Relaxed structures from a DFT study of a regular Al-O bond near the interface of amorphous Al2O3 on amorphous In3GaZn2O8

They can include metastable forms and reference structures, such as a clean host or a free molecule. Learned potentials proposed many of the starting structures, and made any amorphous part.

A reaction's end (Al52Ga10H2In30O159Zn20), relaxed in HSE06:
273
Lattice="11 0 0 0 11 0 0 0 26.1985" pbc="T T T"
O 0.393 10.147 0.191
In 8.327 3.498 0.302
O 7.521 9.449 0.305
In 2.545 3.75 0.614
O 5.546 7.106 0.594
Zn 6.884 0.201 0.842
Zn 3.6 0.366 0.778
O 9.312 5.141 1.02
O 5.973 3.156 1.146
Ga 5.744 5.224 1.072
In 3.498 7.447 1.111
In 9.389 9.131 1.124
O 1.373 7.786 1.188
O 3.868 5.191 1.426
In 0.121 6.096 1.415
Zn 0.036 2.509 1.603
O 9.174 2.257 1.701
O 3.299 9.697 1.741
O 3.302 2.051 1.925
Zn 1.355 9.759 1.955
O 1.07 4.009 2.283
O 9.445 7.5 2.43
O 5.836 0.127 2.471
O 0.856 0.842 2.555
O 8.852 10.531 2.596
Zn 8.487 5.706 2.686
In 5.342 2.134 2.8
O 6.553 5.642 2.755
O 3.943 7.265 3.162
Zn 4.086 5.16 3.417
Ga 10.339 0.131 3.486
Ga 2.339 1.564 3.471
Zn 8.856 2.724 3.527
O 0.576 6.531 3.618
O 0.247 9.476 3.634
In 4.276 9.466 3.577
O 7.153 1.967 3.964
O 9.44 4.5 4.022
Ga 10.195 7.746 4.128
O 4.718 3.516 4.209
O 6.145 8.928 4.194
In 7.258 10.702 4.178
O 3.499 0.357 4.296
In 0.644 4.456 4.308
Zn 2.328 7.119 4.29
O 10.023 1.497 4.618
In 6.426 6.895 4.567
O 2.659 5.285 4.848
O 1.765 2.594 4.889
O 8.534 7.145 5.024
O 2.949 8.712 5.23
Zn 1.188 9.503 5.377
In 6.31 2.889 5.632
O 8.802 10.177 5.619
O 6.852 4.998 5.687
O 10.833 8.121 5.9
Zn 4.309 0.512 6.049
O 6.327 0.492 5.998
In 8.954 5.002 6.05
In 3.124 3.878 6.205
O 0.096 4.869 6.285
O 5.183 6.96 6.277
In 9.151 1.055 6.485
Zn 1.164 1.596 6.52
O 4.517 2.392 6.622
O 8.116 2.953 6.757
In 8.864 8.41 6.84
O 1.181 10.662 6.873
Zn 0.37 6.587 7.059
In 3.89 8.263 7.121
Zn 5.855 5.482 7.314
O 10.604 2.002 7.513
O 9.347 6.431 7.649
O 4.308 10.295 7.614
O 2.123 2.835 7.746
O 1.782 7.768 7.867
O 7.177 8.756 8
In 6.433 10.764 8.003
O 4.17 4.716 8.083
Ga 0.932 9.473 8.22
O 8.353 0.561 8.397
In 3.998 2.543 8.702
In 7.776 2.774 8.85
O 10.183 9.162 8.809
O 5.949 1.716 8.928
O 6.822 4.82 8.921
In 0.369 3.007 9.102
Zn 8.631 5.596 9.246
O 4.362 8.034 9.23
O 9.437 3.84 9.706
Zn 2.27 7.509 9.812
O 1.823 9.655 9.836
In 6.547 8.157 9.888
In 3.95 10.108 9.854
O 3.268 1.074 9.995
In 4.815 5.207 10.044
In 9.275 0.079 10.169
O 6.056 10.183 10.197
Ga 10.142 8.059 10.345
O 10.864 1.325 10.367
O 1.8 3.757 10.388
O 8.494 7.199 10.413
O 0.52 6.921 10.639
Zn 1.513 0.439 10.67
O 4.604 3.263 10.717
Zn 5.956 1.652 10.926
O 7.968 1.671 10.883
O 3.195 6.311 11.051
O 5.992 6.513 11.136
O 9.832 9.518 11.527
Ga 2.968 2.787 11.555
In 9.232 2.959 11.849
In 1.407 5.323 11.838
O 3.705 9.533 12.018
Zn 7.851 6.395 12.145
O 2.091 1.33 12.319
In 4.461 7.487 12.28
O 10.845 3.995 12.424
O 7.949 4.529 12.6
O 5.34 1.223 12.691
O 6.207 8.547 12.715
O 2.877 4.108 12.842
Zn 5.513 10.336 12.775
O 10.02 1.422 13.326
Ga 9.905 8.966 13.304
O 8.677 7.582 13.508
Ga 0.84 1.447 13.614
In 2.447 9.444 13.658
O 0.605 8.384 13.755
O 0.879 5.668 14.011
O 3.395 7.518 14.003
Al 10.953 4.213 14.147
Ga 5.894 2.041 14.207
O 5.677 3.886 14.245
Al 7.527 4.202 14.278
Zn 3.848 4.484 14.35
O 7.695 2.409 14.488
In 7.111 8.509 14.586
O 1.335 10.953 14.575
O 6.362 10.458 14.675
O 0.924 2.885 14.761
O 9.413 9.931 14.83
O 9.438 4.487 15.014
Al 0.732 7.082 14.954
In 9.138 1.08 15.218
O 7.277 5.68 15.357
O 3.042 9.367 15.726
Al 3.627 7.621 15.842
O 5.239 1.563 15.926
O 4.039 5.752 15.901
Al 8.967 5.941 15.946
O 10.188 7.241 15.87
O 5.612 7.665 15.933
O 1.909 6.864 16.22
Al 6.152 0.063 16.287
O 2.993 3.514 16.302
Al 9.749 8.952 16.302
Al 1.804 10.515 16.271
Al 5.761 5.832 16.371
Al 1.21 2.634 16.519
O 8.061 8.475 16.63
O 10.373 2.056 16.711
Al 2.37 5.18 16.694
O 7.826 0.402 16.803
O 2.036 1.131 16.893
Al 4.528 2.853 16.952
O 0.27 9.706 16.952
O 0.63 4.303 17.082
O 5.73 4.162 17.218
Al 9.775 3.563 17.438
O 5.488 9.851 17.383
O 8.877 5.138 17.53
Al 6.507 8.281 17.476
O 3.858 7.758 17.845
O 8.038 2.863 17.879
O 6.598 6.393 17.94
Al 7.257 4.429 18.104
O 2.572 10.253 18.218
Al 4.077 9.414 18.332
Al 7.915 1.199 18.371
O 4.2 2.016 18.449
O 2.54 5.306 18.446
Al 2.529 1.127 18.719
Al 0.832 9.619 18.686
O 1.409 2.565 18.818
Al 2.727 6.963 18.928
Al 1.113 4.365 19.089
O 6.472 0.586 19.198
O 10.174 3.487 19.24
O 1.339 7.989 19.164
O 6.765 8.52 19.248
O 10.172 9.088 19.32
O 9.318 0.87 19.409
O 0.03 5.735 19.502
O 0.777 0.205 19.582
Al 10.879 1.843 19.566
Al 7.175 6.785 19.616
O 7.467 4.784 19.86
Al 10.706 7.439 19.911
Al 5.062 1.544 19.957
Al 9.426 5.027 20.002
O 8.912 6.818 20.018
O 4.486 9.392 20.119
Al 6.357 9.99 20.343
Al 9.488 10.346 20.316
O 3.34 0.893 20.401
O 3.487 6.763 20.503
O 5.907 2.859 20.943
O 1.861 4.297 20.876
O 5.981 6.45 20.945
O 7.979 10.096 21.091
O 0.436 1.916 21.296
Al 6.089 4.647 21.347
Al 4.775 7.818 21.289
O 5.543 0.409 21.394
Al 0.947 0.2 21.487
H 8.638 7.234 21.526
Al 3.784 10.498 21.493
Al 2.945 5.503 21.604
O 0.103 7.451 21.642
O 2.068 9.835 21.561
O 9.728 4.709 21.732
O 10.406 10.424 21.796
H 7.201 6.991 22.015
O 6.013 8.932 21.973
Al 1.391 3.104 22.093
O 4.354 4.579 22.193
Al 6.444 1.703 22.272
O 8.035 7.423 22.304
Al 1.678 8.177 22.425
Al 0.135 5.782 22.569
O 3.584 8.249 22.595
O 8.133 2.162 22.717
O 1.902 6.328 22.737
Al 7.62 9.317 22.652
O 7.145 4.771 22.846
Al 8.719 3.886 22.94
O 2.779 2.409 22.988
O 0.679 4.091 23.303
O 3.961 10.898 23.313
O 1.019 0.431 23.453
Al 4.139 3.406 23.518
Al 10.516 10.083 23.523
O 7.042 10.962 23.594
O 5.572 2.372 23.677
O 9.051 9.06 23.723
Al 2.65 0.877 23.898
O 0.773 8.825 23.895
O 10.17 6.026 24.006
O 5.092 6.446 24.01
Al 8.323 1.162 24.227
Al 4.142 7.857 24.212
Al 6.606 5.73 24.286
Al 5.404 10.727 24.34
Al 9.312 7.44 24.492
O 9.853 0.418 24.614
O 9.31 3.593 24.582
O 5.383 9.038 24.825
Al 0.004 4.146 24.923
O 7.617 7.069 24.935
O 4.012 3.396 25.289
Al 0.512 0.759 25.407
O 2.825 8.008 25.357
O 2.333 0.769 25.579
O 7.437 1.756 25.635
Al 5.674 2.561 25.601
O 6.59 4.571 25.604
Al 1.032 8.455 25.662
O 5.176 0.722 25.808
O 0.429 2.511 25.839
O 10.277 7.839 25.921
Al 6.547 8.166 25.852
O 1.087 5.069 25.99

A reaction's end (Al52Ga10H2In30O159Zn20), relaxed in HSE06:
273
Lattice="11 0 0 0 11 0 0 0 26.1985" pbc="T T T"
In 8.249 3.566 0.231
O 0.36 10.063 0.217
O 7.661 9.644 0.315
In 2.643 3.756 0.688
Zn 3.644 0.334 0.775
O 5.566 7.318 0.752
O 6.037 3.173 1.036
Ga 5.812 5.401 0.98
In 3.515 7.491 1.142
In 9.465 9.066 1.117
Zn 7.584 0.485 1.179
O 9.425 4.964 1.156
O 1.395 7.749 1.194
O 3.94 5.249 1.397
In 0.16 6.045 1.406
O 9.023 2.133 1.616
Zn 10.952 2.435 1.611
O 3.313 9.696 1.785
O 3.355 2.029 1.924
Zn 1.375 9.756 1.97
O 1.088 3.883 2.28
O 6.031 0.187 2.416
O 9.487 7.452 2.404
O 0.869 0.807 2.572
O 8.914 10.517 2.59
In 5.44 2.154 2.712
O 6.578 5.66 2.735
Zn 8.506 5.664 2.705
O 3.952 7.247 3.205
Zn 4.186 5.163 3.402
Ga 10.374 0.083 3.55
Ga 2.376 1.554 3.462
Zn 8.888 2.707 3.485
O 0.596 6.474 3.611
O 0.265 9.427 3.641
In 4.255 9.419 3.635
O 7.206 1.985 3.985
O 9.468 4.455 4.042
O 4.782 3.492 4.135
Ga 10.222 7.698 4.119
O 6.143 8.936 4.215
In 7.243 10.713 4.2
O 3.51 0.323 4.302
In 0.671 4.401 4.302
Zn 2.339 7.065 4.317
O 10.052 1.503 4.607
In 6.445 6.899 4.562
O 2.698 5.231 4.814
O 1.794 2.562 4.896
O 8.555 7.142 4.997
O 2.936 8.672 5.255
Zn 1.19 9.473 5.399
In 6.305 2.915 5.604
O 8.833 10.188 5.588
O 6.87 5.013 5.679
O 10.841 8.09 5.896
Zn 4.322 0.533 6.047
O 6.339 0.505 6.009
In 8.979 4.963 6.061
In 3.091 3.897 6.253
O 0.14 4.857 6.282
O 5.189 6.958 6.27
In 9.146 1.074 6.473
Zn 1.168 1.581 6.521
O 4.516 2.42 6.605
O 8.107 2.962 6.758
In 8.88 8.403 6.823
O 1.16 10.651 6.876
Zn 0.379 6.571 7.072
In 3.902 8.256 7.133
Zn 5.86 5.482 7.308
O 10.601 2.04 7.481
O 9.352 6.407 7.635
O 4.314 10.295 7.605
O 2.125 2.807 7.765
O 1.785 7.76 7.872
O 7.19 8.748 7.975
In 6.44 10.758 8.004
O 4.161 4.724 8.08
Ga 0.931 9.464 8.227
O 8.361 0.562 8.387
In 4.007 2.533 8.702
In 7.768 2.773 8.848
O 10.18 9.142 8.791
O 5.949 1.711 8.929
O 6.812 4.821 8.917
In 0.36 2.997 9.107
Zn 8.627 5.588 9.241
O 4.377 8.029 9.225
O 9.426 3.832 9.703
Zn 2.258 7.512 9.817
O 1.83 9.643 9.836
In 6.553 8.147 9.868
In 3.962 10.099 9.855
O 3.284 1.059 9.989
In 4.804 5.214 10.042
In 9.263 0.08 10.173
O 6.073 10.173 10.176
O 10.876 1.297 10.332
Ga 10.131 8.055 10.336
O 1.793 3.765 10.382
O 8.486 7.192 10.399
O 0.507 6.918 10.63
Zn 1.529 0.435 10.663
O 4.595 3.267 10.709
Zn 5.945 1.652 10.927
O 7.959 1.668 10.878
O 3.188 6.319 11.046
O 5.984 6.518 11.132
O 9.819 9.514 11.513
Ga 2.96 2.806 11.557
In 1.395 5.331 11.832
In 9.199 2.967 11.859
O 3.701 9.538 12.016
Zn 7.836 6.402 12.142
O 2.083 1.346 12.305
In 4.456 7.49 12.282
O 10.828 3.994 12.401
O 7.918 4.532 12.585
O 5.327 1.226 12.687
O 6.196 8.553 12.719
O 2.872 4.128 12.838
Zn 5.5 10.34 12.794
O 10.006 1.417 13.305
Ga 9.89 8.969 13.294
O 8.664 7.585 13.496
Ga 0.825 1.456 13.596
O 0.592 8.399 13.749
In 2.437 9.45 13.658
O 0.847 5.688 13.979
O 3.381 7.522 14
Al 10.927 4.23 14.122
Ga 5.884 2.045 14.204
O 5.663 3.888 14.239
Al 7.511 4.213 14.271
Zn 3.835 4.486 14.359
O 7.687 2.416 14.468
In 7.1 8.511 14.589
O 1.341 10.976 14.568
O 0.905 2.903 14.731
O 6.36 10.47 14.671
O 9.391 9.936 14.813
Al 0.714 7.09 14.943
O 9.411 4.509 14.975
In 9.121 1.081 15.204
O 7.255 5.693 15.347
O 3.023 9.37 15.722
Al 3.61 7.621 15.841
O 5.231 1.569 15.922
O 4.028 5.757 15.906
Al 8.949 5.947 15.933
O 10.17 7.25 15.859
O 5.596 7.671 15.932
O 1.891 6.853 16.204
Al 6.148 0.071 16.287
O 2.982 3.519 16.284
Al 9.731 8.964 16.291
Al 1.795 10.536 16.274
Al 5.749 5.843 16.38
Al 1.181 2.65 16.482
O 8.044 8.485 16.619
O 10.348 2.072 16.684
Al 2.359 5.179 16.7
O 7.823 0.409 16.801
O 1.997 1.161 16.899
Al 4.515 2.859 16.948
O 0.241 9.737 16.927
O 0.617 4.3 17.075
O 5.715 4.169 17.218
Al 9.747 3.557 17.448
O 5.471 9.856 17.364
O 8.858 5.131 17.506
Al 6.494 8.283 17.474
O 3.828 7.757 17.833
O 8.016 2.868 17.889
O 6.596 6.4 17.946
Al 7.239 4.445 18.11
O 2.545 10.269 18.178
Al 4.045 9.424 18.292
Al 7.913 1.202 18.375
O 4.184 2.017 18.442
O 2.513 5.304 18.454
Al 2.497 1.143 18.725
Al 0.796 9.638 18.659
O 1.405 2.594 18.873
Al 2.674 6.976 18.908
Al 1.068 4.378 19.081
O 1.284 7.996 19.08
O 6.468 0.589 19.192
O 10.152 3.485 19.239
O 6.75 8.536 19.234
O 10.14 9.11 19.294
O 9.301 0.868 19.438
O 10.982 5.741 19.462
O 0.793 0.229 19.561
Al 10.867 1.855 19.596
Al 7.186 6.816 19.643
Al 5.052 1.562 19.949
O 7.458 4.791 19.864
Al 10.656 7.449 19.88
Al 9.387 5.047 20.005
O 8.895 6.828 20.052
O 4.437 9.419 20.065
Al 6.345 9.999 20.327
Al 9.441 10.324 20.329
O 3.315 0.922 20.413
O 3.4 6.796 20.505
O 5.899 2.88 20.932
O 5.927 6.461 20.908
O 1.75 4.391 20.959
O 7.96 10.008 21.125
Al 4.718 7.841 21.227
O 0.448 1.916 21.32
O 5.535 0.444 21.376
Al 6.091 4.665 21.353
Al 0.986 0.197 21.455
Al 3.805 10.521 21.478
Al 2.934 5.543 21.649
O 0.245 7.414 21.551
O 2.099 9.825 21.56
O 9.742 4.64 21.713
O 10.439 10.424 21.746
O 5.908 8.993 21.881
Al 1.377 3.114 22.133
H 7.002 6.99 22.088
O 4.339 4.604 22.192
Al 6.427 1.732 22.266
Al 0.209 5.733 22.441
Al 1.712 8.166 22.425
O 3.593 8.184 22.618
O 8.139 2.112 22.75
Al 7.495 9.204 22.679
O 7.149 4.735 22.843
O 1.904 6.308 22.848
H 9.164 6.453 22.828
Al 8.702 3.837 22.937
O 7.478 7.308 22.874
O 2.764 2.454 23.053
O 0.63 4.106 23.349
O 3.951 10.895 23.294
O 1.028 0.424 23.449
O 9.839 6.337 23.529
Al 10.521 10.07 23.452
Al 4.155 3.464 23.553
O 9.034 9.087 23.637
O 6.993 10.901 23.581
O 5.565 2.395 23.669
Al 2.662 0.879 23.919
O 0.769 8.819 23.882
Al 8.277 1.02 24.21
Al 6.747 6.002 24.204
O 5.076 6.395 24.167
Al 4.178 7.837 24.24
Al 5.377 10.716 24.349
O 9.847 0.351 24.591
O 9.352 3.775 24.588
Al 9.236 7.617 24.571
O 5.422 9.036 24.833
Al 0.085 3.869 24.994
O 4.028 3.389 25.318
O 7.697 7.201 25.284
Al 0.505 0.633 25.391
O 2.85 8.04 25.371
O 2.307 0.675 25.594
O 7.454 1.76 25.573
Al 5.644 2.438 25.585
O 6.725 4.836 25.618
Al 1.077 8.422 25.645
O 5.082 0.732 25.741
O 0.342 2.34 25.867
O 10.375 7.71 25.879
O 1.083 4.939 25.988
Al 6.585 8.362 26.011
